Relaxed surfaces of La2ZrO5 (Pnma)

Miller indices refer to the conventional cell with roughly a = 11.2 Å, b = 4.1 Å, c = 11.7 Å. A slab's termination, or an adsorbate's site, needn't be the most stable one. Unless it was free, the lattice is the bulk crystal's, which may come from another functional.

A (210) slab (32 La, 80 O and 16 Zr atoms), relaxed in r2SCAN:
128
Lattice="11.9324 0 0 0 13.7108 0 0 0 27.1048" pbc="T T F"
O 2.9 6.399 7.719
O 3.067 13.254 7.719
O 6.445 6.115 7.95
O 10.582 6.271 7.971
O 11.454 12.971 7.95
O 7.317 13.126 7.971
O 7.992 2.831 8.102
O 9.907 9.686 8.102
O 1.204 2.912 8.277
O 4.763 9.767 8.277
Zr 4.578 5.71 8.486
Zr 1.388 12.566 8.486
La 3.232 1.814 8.726
La 8.646 5.028 8.719
La 0.703 5.216 8.695
La 2.734 8.669 8.726
La 9.253 11.884 8.719
La 5.263 12.072 8.695
La 11.204 1.681 8.898
La 6.695 8.536 8.898
Zr 7.391 1.206 8.968
Zr 10.508 8.061 8.968
O 5.364 0.821 9.34
O 0.602 7.677 9.34
O 4.072 4.068 9.44
O 1.895 10.923 9.44
O 9.216 0.484 9.582
O 10.701 3.93 9.633
O 8.683 7.339 9.582
O 7.198 10.785 9.633
O 1.374 0.384 9.753
O 4.592 7.24 9.753
O 7.317 1.744 11.053
O 3.166 1.829 11.092
O 7.934 5.016 11.122
O 1.211 5.215 11.07
O 10.582 8.599 11.053
O 2.8 8.685 11.092
O 9.965 11.872 11.122
O 4.755 12.07 11.07
O 11.381 1.53 11.274
O 6.518 8.385 11.274
Zr 1.389 1.081 11.728
Zr 4.578 7.936 11.728
La 5.24 0.65 11.863
La 3.31 4.146 11.857
La 0.726 7.505 11.863
La 2.656 11.002 11.857
La 9.24 0.425 11.984
La 11.161 3.95 12.01
La 8.659 7.28 11.984
La 6.738 10.805 12.01
Zr 7.372 3.484 12.193
Zr 10.527 10.339 12.193
O 5.398 3.063 12.557
O 0.568 9.919 12.557
O 9.152 2.732 12.807
O 10.718 6.226 12.799
O 4.084 6.376 12.765
O 8.746 9.588 12.807
O 7.181 13.081 12.799
O 1.882 13.231 12.765
O 1.347 2.783 12.884
O 4.619 9.638 12.884
O 7.314 4.073 14.221
O 10.585 10.928 14.221
O 10.051 0.48 14.339
O 4.752 0.63 14.306
O 3.186 4.123 14.298
O 7.848 7.335 14.339
O 1.214 7.485 14.306
O 2.78 10.978 14.298
O 11.365 3.792 14.548
O 6.534 10.648 14.548
Zr 1.405 3.372 14.912
Zr 4.561 10.227 14.912
La 5.194 2.905 15.094
La 3.274 6.43 15.121
La 0.772 9.761 15.094
La 2.692 13.286 15.121
La 9.276 2.709 15.248
La 11.206 6.205 15.241
La 8.623 9.565 15.248
La 6.692 13.061 15.241
Zr 7.355 5.775 15.377
Zr 10.544 12.63 15.377
O 5.415 5.326 15.831
O 0.552 12.181 15.831
O 7.177 1.64 16.035
O 1.968 1.839 15.983
O 9.132 5.026 16.013
O 10.722 8.496 16.035
O 3.999 8.694 15.983
O 8.766 11.882 16.013
O 1.351 5.111 16.052
O 4.615 11.967 16.052
O 7.34 6.471 17.352
O 10.559 13.326 17.352
O 4.735 2.925 17.472
O 3.25 6.372 17.523
O 1.231 9.781 17.472
O 2.717 13.227 17.523
O 10.038 2.788 17.664
O 7.861 9.643 17.664
O 11.33 6.034 17.765
O 6.568 12.889 17.765
Zr 1.425 5.65 18.137
Zr 4.542 12.505 18.137
La 5.237 5.174 18.207
La 0.729 12.03 18.207
La 6.669 1.639 18.41
La 2.679 1.827 18.386
La 9.198 5.042 18.379
La 11.229 8.495 18.41
La 3.287 8.682 18.386
La 8.7 11.897 18.379
Zr 10.544 1.145 18.619
Zr 7.355 8.001 18.619
O 7.17 3.944 18.828
O 10.729 10.799 18.828
O 2.025 4.025 19.003
O 3.941 10.88 19.003
O 4.616 0.585 19.133
O 1.351 7.44 19.133
O 0.478 0.74 19.154
O 5.488 7.595 19.154
O 8.866 0.457 19.386
O 9.033 7.312 19.386

A (001) slab (16 La, 40 O and 8 Zr atoms), relaxed in r2SCAN with the first 24 atoms held:
64
Lattice="7.9033 0 0 0 11.2038 0 0 0 27.5724" pbc="T T F"
La 0.988 7.081 11.814
La 4.94 7.081 11.814
O 2.964 8.621 11.999
O 6.915 8.621 11.999
O 0.988 2.583 13.137
O 4.94 2.583 13.137
La 2.964 4.123 13.322
La 6.915 4.123 13.322
O 0.988 5.564 13.786
O 4.94 5.564 13.786
O 0.988 8.544 13.914
O 4.94 8.544 13.914
Zr 2.964 9.225 13.955
Zr 6.915 9.225 13.955
O 2.964 11.103 14.473
O 6.915 11.103 14.473
La 0.988 1.26 15.231
La 4.94 1.26 15.231
O 2.964 2.677 15.353
O 6.915 2.677 15.353
O 2.964 8.279 15.749
O 6.915 8.279 15.749
La 0.988 6.862 15.871
La 4.94 6.862 15.871
O 6.915 6.551 7.633
O 2.964 8.094 7.86
O 6.915 9.02 8.072
Zr 0.759 7.684 8.186
Zr 5.168 7.684 8.186
La 6.915 4.67 9.318
O 1.076 6.121 9.298
O 4.851 6.121 9.298
O 0.977 3.266 9.437
O 4.95 3.266 9.437
La 2.964 4.585 9.493
O 0.953 8.72 9.863
O 4.974 8.72 9.863
La 2.964 9.924 10.051
La 6.915 10.121 10.126
O 1.082 0.218 10.598
O 4.845 0.218 10.598
Zr 0.995 2.124 11.099
Zr 4.933 2.124 11.099
O 6.915 2.644 11.22
O 2.964 2.805 11.218
O 6.915 5.662 11.437
O 2.964 5.684 11.513
O 2.964 5.529 16.549
O 6.915 5.448 16.653
Zr 2.964 3.675 17.098
O 1.008 2.996 17.17
O 4.919 2.996 17.17
Zr 6.915 3.564 17.167
O 0.884 0.062 17.358
O 5.043 0.062 17.358
La 6.915 9.489 17.682
O 0.963 8.313 17.86
O 4.965 8.313 17.86
La 2.964 9.546 17.866
O 6.915 2.549 19.022
O 2.964 2.926 19.024
La 1.155 1.492 19.117
La 4.773 1.492 19.117
O 2.964 0.069 19.545

A (103) slab (24 La, 60 O and 12 Zr atoms), relaxed in r2SCAN with the first 32 atoms held:
96
Lattice="3.9516 0 0 0 35.6665 0 0 0 26.4283" pbc="T T F"
O 0.988 8.967 11.568
O 0.988 20.457 11.668
O 0.988 32.71 11.719
La 2.964 21.971 12.009
Zr 2.964 33.337 11.985
O 2.964 5.722 12.079
O 0.988 23.484 12.053
La 2.964 10.262 12.157
O 0.988 2.243 12.74
O 0.988 26.335 12.93
La 0.988 6.925 12.999
La 0.988 30.47 13
O 0.988 14.379 13.069
Zr 2.964 26.99 13.119
O 2.964 34.935 13.102
O 0.988 17.29 13.169
O 0.988 11.29 13.326
Zr 0.988 19.234 13.309
O 2.964 28.934 13.259
La 2.964 3.633 13.429
La 2.964 15.755 13.428
O 2.964 31.846 13.359
O 2.964 19.889 13.498
O 2.964 8.315 13.688
La 0.988 0.296 14.271
O 0.988 4.836 14.35
Zr 0.988 12.887 14.443
O 2.964 22.74 14.375
La 0.988 24.254 14.419
O 2.964 13.515 14.71
O 2.964 25.767 14.76
O 2.964 1.591 14.86
O 0.988 22.314 7.626
O 0.988 34.058 7.863
O 0.988 10.097 8.011
Zr 2.964 22.613 8.217
La 2.964 11.463 8.338
O 0.988 16.872 8.545
La 2.964 35.125 8.468
O 0.988 12.942 8.554
O 2.964 30.793 8.652
Zr 2.964 16.583 9.164
O 0.988 27.395 9.179
La 0.988 31.973 9.173
O 0.988 3.976 9.417
O 0.988 6.801 9.364
O 2.964 24.048 9.42
Zr 0.988 8.747 9.533
O 2.964 21.078 9.451
O 0.988 0.758 9.566
La 0.988 19.632 9.56
La 2.964 28.738 9.687
La 2.964 5.221 9.781
O 2.964 9.401 9.765
O 2.964 18.339 9.99
O 2.964 33.477 9.972
La 0.988 25.524 10.41
Zr 0.988 2.367 10.65
O 2.964 15.292 10.555
O 2.964 12.195 10.671
La 0.988 13.543 10.699
O 0.988 29.908 10.827
O 2.964 2.993 10.976
O 2.964 26.602 11.162
O 0.988 19.622 15.266
O 0.988 7.565 15.452
O 2.964 16.316 15.602
La 2.964 32.681 15.729
Zr 2.964 8.191 15.779
O 0.988 34.029 15.757
O 0.988 30.933 15.873
La 2.964 20.701 16.018
O 0.988 27.886 16.438
O 0.988 12.748 16.457
La 0.988 5.337 16.648
O 0.988 1.158 16.664
La 0.988 17.487 16.741
Zr 2.964 1.811 16.895
O 2.964 9.8 16.863
La 2.964 26.593 16.868
O 2.964 6.582 17.011
O 0.988 22.177 17.008
O 0.988 25.147 16.977
O 2.964 3.757 17.064
O 2.964 18.83 17.249
La 2.964 14.251 17.255
Zr 0.988 29.642 17.264
O 0.988 15.431 17.776
O 2.964 29.352 17.883
O 2.964 33.282 17.875
La 0.988 11.1 17.96
La 0.988 34.762 18.09
Zr 0.988 23.611 18.211
O 2.964 0.461 18.417
O 2.964 12.167 18.565
O 2.964 23.911 18.803

A (211) slab (32 La, 80 O and 16 Zr atoms), relaxed in r2SCAN:
128
Lattice="12.5697 0 0 -2.4846 13.4838 0 0 0 29.1206" pbc="T T F"
O 8.703 1.066 7.847
O 8.516 4.507 8.254
La 4.418 13.151 8.295
O 10.542 8.279 8.807
O 6.282 1.712 8.875
Zr 8.098 2.73 8.919
O 9.388 11.674 8.882
O -0.064 1.617 9.014
La 10.524 0.082 9.217
La 8.801 6.677 9.169
O 3.224 2.509 9.713
O 1.843 9.159 9.667
O 0.785 5.407 9.784
Zr 9.766 9.989 9.755
O 5.916 12.527 9.753
La 11.609 3.826 9.912
O 8.132 8.811 9.858
Zr 1.617 1.464 10.049
O 9.754 2.319 10.014
La -0.175 7.588 10.097
O 2.971 12.692 10.194
O 10.521 5.934 10.485
La 0.979 11.304 10.632
O -0.928 9.918 10.709
La 2.738 4.68 10.795
O 7.302 3.142 10.893
Zr 3.306 8.739 10.922
O 5.141 9.397 10.866
La 5.254 1.636 11.04
O 7.286 6.405 11.147
O -0.204 13.401 11.082
O 0.99 2.873 11.296
O 10.624 0.156 11.728
O 2.878 6.992 11.707
La 4.811 11.841 11.693
O 4.832 3.966 11.846
O 9.152 10.448 11.764
Zr 6.731 4.762 12.037
La 7.244 8.79 11.999
O 2.738 10.253 12.076
O 11.13 3.616 12.239
La 9.093 2.09 12.313
O -0.378 7.538 12.53
O 7.07 0.68 12.559
Zr 8.505 12.087 12.84
La 10.279 5.921 12.917
O 6.749 11.036 12.912
O 0.478 11.263 12.94
O 8.394 4.308 13.1
O 2.075 4.548 13.056
Zr 0.349 3.484 13.206
La -1.484 9.657 13.155
O 4.172 1.411 13.44
O 9.247 8.037 13.493
La -0.27 13.468 13.645
O 10.332 11.981 13.753
La 1.556 6.822 13.867
O 6.031 5.239 13.976
Zr 2.133 10.778 14.03
O 4.003 11.573 14.096
O 5.907 8.555 14.218
O 0.835 1.994 14.34
La 4.056 3.684 14.344
O -0.29 5.101 14.307
La 6.029 0.49 14.777
O 9.25 2.18 14.78
O 7.891 12.557 14.814
O 1.693 9.103 14.903
O 3.597 6.085 15.025
Zr 5.467 6.88 15.09
O 1.57 12.42 15.145
La 6.044 10.837 15.254
O 9.838 5.678 15.368
La 7.871 4.19 15.476
O -1.647 9.621 15.628
O 5.913 2.763 15.681
Zr 9.736 0.69 15.914
La 9.084 8.002 15.965
O -0.793 13.351 16.021
O 5.526 13.11 16.064
O 7.122 6.395 16.181
O 0.852 6.622 16.209
La 9.891 11.738 16.204
Zr -0.905 5.571 16.281
O 3.015 3.495 16.562
O 7.978 10.12 16.591
La 0.992 2.084 16.808
O 11.524 0.559 16.882
O 4.862 7.405 17.045
La 0.357 8.868 17.122
Zr 0.869 12.896 17.083
O 5.253 0.209 17.275
O -0.539 4.019 17.393
La 2.79 5.818 17.427
O 11.018 7.211 17.357
O 4.722 10.667 17.414
O 9.095 1.301 17.825
O 7.805 4.257 18.039
O 0.314 11.253 17.974
La 4.831 2.539 18.08
O 2.784 1.033 18.228
Zr 4.295 8.919 18.199
O 2.459 8.261 18.255
La 4.863 12.978 18.326
O 8.529 7.74 18.411
La 6.621 6.355 18.489
O 9.649 11.725 18.635
O 4.629 4.966 18.926
La 7.776 10.07 19.023
O 0.331 1.855 19.106
Zr 8.469 2.711 19.072
La 11.045 0.349 19.209
O -0.531 8.847 19.262
O 6.815 12.251 19.337
O 6.861 1.665 19.407
O 1.685 5.131 19.368
Zr 10.404 7.669 19.365
O 5.757 8.499 19.453
La -0.439 4.092 19.903
La -1.201 10.981 19.952
O 10.149 2.558 20.106
Zr 1.987 1.445 20.201
O 3.803 2.462 20.245
O 10.782 5.984 20.239
O 9.628 9.379 20.314
La 3.183 4.507 20.826
O -0.915 13.152 20.867
O 1.382 3.109 21.274

A (212) slab (32 La, 80 O and 16 Zr atoms), relaxed in r2SCAN:
128
Lattice="13.7108 0 0 4.5556 13.568 0 0 0 29.3435" pbc="T T F"
O 15.111 12.287 7.94
O 3.851 9.855 8.124
Zr 16.792 11.582 8.578
La 13.22 13.038 9.091
O 3.979 1.222 9.178
O 7.468 1.523 9.18
La 2.012 0.052 9.388
O 14.389 2.31 9.518
O 7.137 11.531 9.511
O 17.834 13.04 9.51
O 11.004 12.633 9.794
Zr 5.68 0.941 10.035
La 3.768 8.572 10.047
La 12.115 1.621 10.228
O 16.396 10.798 10.376
O 9.858 0.719 10.627
O 10.855 3.53 10.579
O 8.492 7.76 10.577
La 8.497 2.99 10.776
O 13.197 11.212 10.793
Zr 14.841 3.688 10.864
O 7.272 5.082 10.926
O 15.387 8.372 10.854
La 7.472 9.802 10.87
O 14.091 5.481 10.952
O 6.095 2.481 11.353
Zr 14.709 10.178 11.472
O 5.127 9.709 11.619
La 5.091 4.663 11.685
O 3.989 6.854 11.822
La 11.004 11.521 11.834
O 6.268 13.29 11.836
O 5.076 0.019 11.906
La 11.838 5.169 11.909
O 13.356 3.024 11.993
O 2.728 3.825 12.012
La 4.143 11.975 11.996
Zr 8.08 6.56 12.058
O 12.234 0.587 12.389
O 8.671 11.112 12.482
O 9.62 5.543 12.827
La 15.355 6.856 12.757
O 15.552 11.471 12.761
Zr 7.905 13.006 12.872
La 9.785 0.071 12.959
O 7.541 8.372 13.024
O 8.532 2.227 13.085
O 14.144 9.141 13.15
O 6.343 5.957 13.361
O 12.034 12.875 13.409
O 12.94 6.708 13.523
O 10.936 9.585 13.524
La 6.214 1.489 13.56
La 5.203 8.16 13.633
Zr 12.631 2.127 13.724
O 5.017 3.65 13.805
O 11.87 3.982 13.968
O 3.796 0.971 14.117
Zr 12.445 8.568 14.228
La 2.698 3.202 14.429
O 4.154 11.424 14.367
O 2.889 8.199 14.522
La 8.698 9.765 14.606
O 7.34 12.042 14.649
O 10.926 1.526 14.694
La 9.569 3.803 14.737
O 15.378 5.369 14.821
La 15.568 10.366 14.914
O 14.112 2.144 14.976
Zr 5.821 5 15.116
O 14.471 12.597 15.226
O 6.396 9.586 15.376
O 13.25 9.918 15.539
Zr 5.636 11.441 15.619
La 13.064 5.408 15.71
O 7.331 3.983 15.819
O 5.326 6.86 15.821
La 12.052 12.079 15.783
O 6.232 0.693 15.934
O 11.924 7.611 15.983
O 4.123 4.427 16.193
O 10.726 5.196 16.319
O 9.735 11.341 16.258
La 8.481 13.497 16.384
Zr 10.362 0.562 16.471
O 8.647 8.025 16.516
O 2.714 2.097 16.582
La 2.912 6.712 16.587
O 9.596 2.456 16.861
O 6.033 12.981 16.954
La 14.124 1.593 17.347
Zr 10.186 7.008 17.285
O 15.538 9.743 17.331
La 6.429 8.399 17.435
O 4.91 10.544 17.351
O 13.19 13.549 17.437
O 11.999 0.278 17.508
La 7.262 2.047 17.51
O 14.278 6.714 17.522
O 13.139 3.859 17.724
La 13.175 8.905 17.658
Zr 3.557 3.39 17.871
O 12.172 11.087 17.99
O 4.176 8.087 18.391
O 10.994 8.486 18.418
La 10.794 3.766 18.473
O 2.879 5.196 18.49
Zr 3.425 9.88 18.479
O 5.07 2.356 18.551
La 9.769 10.578 18.568
O 8.409 12.849 18.717
O 9.775 5.808 18.767
O 7.411 10.038 18.765
O 1.87 2.77 18.967
La 6.152 11.947 19.116
La 14.499 4.996 19.297
Zr 12.586 12.627 19.309
O 7.263 0.935 19.549
O 0.433 0.528 19.833
O 11.129 2.037 19.832
O 3.878 11.258 19.826
La 16.255 13.516 19.955
O 10.799 12.045 20.163
O 14.288 12.346 20.165
La 5.047 0.53 20.252
Zr 1.474 1.986 20.765
O 14.415 3.713 21.219
O 3.155 1.281 21.404

A (110) slab (24 La, 60 O and 12 Zr atoms), relaxed in r2SCAN:
96
Lattice="11.8802 0 0 0 11.9324 0 0 0 26.8451" pbc="T T F"
O 0.944 4.741 8.088
O 0.754 10.309 8.138
O 3.246 0.555 8.449
La 2.197 2.755 8.412
La 2.373 6.609 8.493
O 9.432 3.036 8.612
O 3.478 8.823 8.557
Zr 2.581 10.603 8.61
O 3.672 4.574 8.846
O 9.598 7.282 8.838
O 9.674 11.466 8.81
Zr 10.313 1.383 9.185
La 10.823 5.231 9.221
La 10.915 9.248 9.269
O 0.273 1.95 9.642
O 0.478 7.188 9.723
O 6.33 7.719 9.944
O 6.396 1.239 10.155
La 7.531 3.25 10.212
Zr 8.17 7.319 10.307
La 7.733 11.246 10.357
O 2.873 2.745 10.623
O 8.691 5.322 10.56
O 2.82 10.639 10.601
O 3.19 6.534 10.678
O 8.962 9.192 10.691
O 9.246 1.392 10.851
Zr 3.794 4.567 10.87
La 4.268 0.745 11.038
La 4.455 8.648 10.958
O 5.562 4.048 11.517
O 11.505 4.761 11.513
O 11.623 9.961 11.573
O 5.661 10.693 11.561
La 0.847 2.658 12.029
La 1.101 6.728 12.076
Zr 1.497 10.535 12.233
O 2.033 0.568 12.422
O 8.258 7.274 12.439
O 8.164 3.168 12.506
O 2.469 4.608 12.529
O 2.43 8.768 12.501
O 8.495 11.374 12.6
Zr 9.044 1.396 12.942
La 9.545 5.199 12.93
La 9.734 9.224 13.012
O 5.043 7.912 13.309
O 4.847 1.192 13.379
O 10.806 1.946 13.536
O 11.002 7.158 13.466
La 6.115 3.258 13.833
Zr 6.805 7.362 13.903
La 6.304 11.166 13.915
O 7.354 5.408 14.245
O 1.538 2.802 14.344
O 7.685 9.135 14.339
O 1.499 10.574 14.316
O 7.591 1.307 14.406
O 1.936 6.534 14.423
Zr 2.471 4.569 14.613
La 2.868 0.762 14.769
La 3.122 8.624 14.816
O 4.225 3.995 15.273
O 10.188 4.727 15.284
O 10.287 10.014 15.328
O 4.344 10.728 15.332
La 11.581 6.711 15.807
La 11.393 2.682 15.888
O 6.603 7.358 15.994
Zr 0.175 10.533 15.976
O 0.778 0.568 16.167
O 6.887 3.226 16.154
O 1.148 4.673 16.244
O 1.096 8.712 16.222
O 7.158 11.288 16.285
Zr 7.678 1.353 16.538
La 8.116 5.28 16.488
La 8.318 9.217 16.633
O 9.453 7.205 16.69
O 9.519 1.752 16.901
O 3.491 1.222 17.122
O 3.695 7.917 17.203
La 4.933 3.282 17.576
La 5.026 11.198 17.624
Zr 5.535 7.349 17.66
O 6.251 1.316 18.007
O 6.175 5.5 18.036
O 0.297 10.541 17.999
Zr 1.388 4.637 18.235
O 6.417 9.002 18.233
O 0.491 2.857 18.288
La 1.596 0.642 18.352
O 0.723 6.521 18.396
La 1.771 8.721 18.433
O 3.214 4.343 18.707
O 3.025 10.707 18.757

A (013) slab (32 La, 80 O and 16 Zr atoms), relaxed in r2SCAN:
128
Lattice="11.2038 0 0 0 16.8203 0 0 0 29.0568" pbc="T T F"
O 8.164 0.653 7.988
O 8.641 9.063 7.988
La 1.345 4.063 8.959
La 4.257 12.474 8.959
Zr 9.203 1.694 9.265
La 9.565 7.322 9.281
Zr 7.603 10.105 9.265
La 7.24 15.733 9.281
O 11.15 2.203 9.384
O 5.655 10.613 9.384
O 11.079 5.405 9.983
O 5.727 13.815 9.983
O 2.56 2.705 10.239
O 2.732 5.385 10.179
O 3.042 11.116 10.239
O 2.87 13.795 10.179
O 8.272 2.997 10.352
O 8.533 11.407 10.352
O 8.936 0.292 10.606
O 7.87 8.702 10.606
O 8.326 6.092 10.74
O 10.936 8.335 10.688
O 8.48 14.502 10.74
O 5.87 16.745 10.688
La 1.136 1.311 11.549
Zr 3.567 3.991 11.52
La 4.466 9.721 11.549
Zr 2.035 12.401 11.52
La 1.337 6.805 11.61
La 4.265 15.216 11.61
O 5.426 3.618 11.681
O 0.176 12.029 11.681
La 9.563 4.418 11.849
La 7.242 12.828 11.849
La 6.806 1.782 11.932
La 9.999 10.192 11.932
Zr 7.526 7.318 12.123
Zr 9.28 15.728 12.123
O 5.657 7.756 12.522
O 11.148 16.166 12.522
O 2.888 8.331 12.795
O 2.713 16.741 12.795
O 2.763 2.614 12.907
O 11.113 2.667 12.909
O 2.937 5.356 12.915
O 2.839 11.024 12.907
O 5.692 11.077 12.909
O 2.664 13.766 12.915
O 11.193 5.771 13.221
O 5.612 14.181 13.221
O 8.282 0.213 13.253
O 8.523 8.623 13.253
O 8.192 3.167 13.447
O 8.614 11.577 13.447
O 8.22 5.912 13.507
O 8.586 14.322 13.507
O 5.479 0.749 13.815
O 0.123 9.159 13.815
Zr 3.615 1.17 14.162
Zr 1.987 9.58 14.162
La 4.315 6.783 14.299
La 1.287 15.193 14.299
La 1.456 4.085 14.389
La 4.146 12.495 14.389
La 9.747 1.595 14.668
La 7.058 10.005 14.668
La 9.917 7.307 14.758
La 6.889 15.717 14.758
Zr 7.589 4.51 14.895
Zr 9.217 12.92 14.895
O 5.725 4.931 15.242
O 11.081 13.341 15.242
O 3.012 2.513 15.61
O 2.618 8.178 15.55
O 2.59 10.923 15.61
O 2.984 16.588 15.55
O 2.921 5.467 15.804
O 5.591 8.319 15.836
O 2.681 13.877 15.804
O 0.01 16.729 15.836
O 8.266 0.324 16.142
O 0.091 3.013 16.148
O 8.441 3.066 16.15
O 8.539 8.734 16.142
O 5.511 11.423 16.148
O 8.365 11.476 16.15
O 8.49 5.759 16.262
O 8.315 14.169 16.262
O 0.055 6.334 16.535
O 5.547 14.744 16.535
Zr 1.924 6.772 16.934
Zr 3.678 15.182 16.934
La 4.397 3.898 17.124
La 1.205 12.308 17.124
La 1.64 1.262 17.208
La 3.961 9.672 17.208
O 5.778 2.061 17.376
La 6.938 7.285 17.447
O 11.027 10.472 17.376
La 9.867 15.695 17.447
Zr 7.637 1.689 17.537
La 10.068 4.369 17.507
Zr 9.169 10.099 17.537
La 6.738 12.779 17.507
O 2.724 7.998 18.317
O 2.878 16.408 18.317
O 5.334 5.755 18.369
O 0.268 14.166 18.369
O 2.268 5.388 18.45
O 3.334 13.798 18.45
O 2.931 2.683 18.705
O 2.671 11.093 18.705
O 8.644 2.974 18.818
O 8.162 11.385 18.818
O 8.472 0.295 18.878
O 8.334 8.705 18.878
O 0.125 0.275 19.074
O 5.477 8.685 19.074
O 0.053 3.477 19.673
O 5.549 11.887 19.673
Zr 2.001 3.985 19.792
La 3.963 6.768 19.775
Zr 3.601 12.396 19.792
La 1.638 15.178 19.775
La 9.859 1.616 20.097
La 6.947 10.027 20.097
O 3.04 5.027 21.069
O 2.562 13.437 21.069
